Relaxed structures: Fm-3m Co2FeAl(100) on Fm-3m CaS(100)

1 cell of Co2FeAl(100) on 1 of CaS(100), with [01-1] along [011]; the film is strained by +0.7% and +0.7% in the plane and −0.8% along its normal. The learned potential PET-MAD placed the film on the substrate, for up to three pairs of terminations. DFT then relaxed up to 6 Å on each side of the interface, with the rest of the substrate held and the rest of the film rigid, and the same atoms of each slab alone.

The strained slab of Fm-3m Co2FeAl(100) alone (5 Al, 10 Co and 5 Fe atoms), relaxed in r2SCAN+rVV10:
20
Lattice="4.0193 0 0 0 4.0193 0 0 0 25.6" pbc="T T F"
Co 3.306 1.325 6.374
Co 1.296 3.334 6.374
Fe 1.296 1.325 7.91
Al 3.306 3.334 7.863
Co 3.306 1.325 9.282
Co 1.296 3.334 9.282
Al 1.296 1.325 10.708
Fe 3.306 3.334 10.698
Co 3.306 1.325 12.1
Co 1.296 3.334 12.1
Fe 1.296 1.325 13.5
Al 3.306 3.334 13.5
Co 3.306 1.325 14.9
Co 1.296 3.334 14.9
Al 1.296 1.325 16.299
Fe 3.306 3.334 16.299
Co 3.306 1.325 17.699
Co 1.296 3.334 17.699
Fe 1.296 1.325 19.099
Al 3.306 3.334 19.099

The interface (5 Al, 7 Ca, 10 Co, 5 Fe and 7 S atoms), relaxed in r2SCAN+rVV10:
34
Lattice="4.0193 0 0 0 4.0193 0 0 0 46.08" pbc="T T F"
S 2.013 2.008 6.839
Ca 0.003 4.017 6.921
Ca 2.012 2.009 9.68
S 0.001 4.019 9.714
Ca 0 0 12.537
S 2.01 2.01 12.537
S 0 0 15.379
Ca 2.01 2.01 15.379
Ca 0 0 18.221
S 2.01 2.01 18.221
S 0.002 4.015 21.033
Ca 2.012 2.006 21.064
Ca 0.003 4.014 23.804
S 2.014 2.001 23.924
Fe 2.021 1.982 26.595
Al 0.01 3.99 26.815
Co 0.012 1.981 28.035
Co 2.02 3.991 28.035
Al 2.022 1.981 29.487
Fe 0.011 3.99 29.524
Co 0.012 1.981 30.884
Co 2.021 3.99 30.884
Fe 2.022 1.98 32.309
Al 0.012 3.99 32.309
Co 0.012 1.98 33.708
Co 2.022 3.99 33.708
Al 2.022 1.98 35.108
Fe 0.012 3.99 35.108
Co 0.012 1.98 36.508
Co 2.022 3.99 36.508
Fe 2.022 1.98 37.908
Al 0.012 3.99 37.908
Co 0.012 1.98 39.307
Co 2.022 3.99 39.307

The strained slab of Fm-3m Co2FeAl(100) alone (5 Al, 10 Co and 5 Fe atoms), relaxed in r2SCAN+rVV10:
20
Lattice="4.0193 0 0 0 4.0193 0 0 0 25.6" pbc="T T F"
Al 0.014 3.986 6.465
Fe 2.023 1.976 6.561
Co 0.013 1.976 7.808
Co 2.023 3.986 7.808
Al 2.023 1.976 9.295
Fe 0.013 3.986 9.304
Co 0.013 1.976 10.672
Co 2.023 3.986 10.672
Fe 2.023 1.976 12.1
Al 0.013 3.986 12.1
Co 0.013 1.976 13.5
Co 2.023 3.986 13.5
Al 2.023 1.976 14.9
Fe 0.013 3.986 14.9
Co 0.013 1.976 16.299
Co 2.023 3.986 16.299
Fe 2.023 1.976 17.699
Al 0.013 3.986 17.699
Co 0.013 1.976 19.099
Co 2.023 3.986 19.099
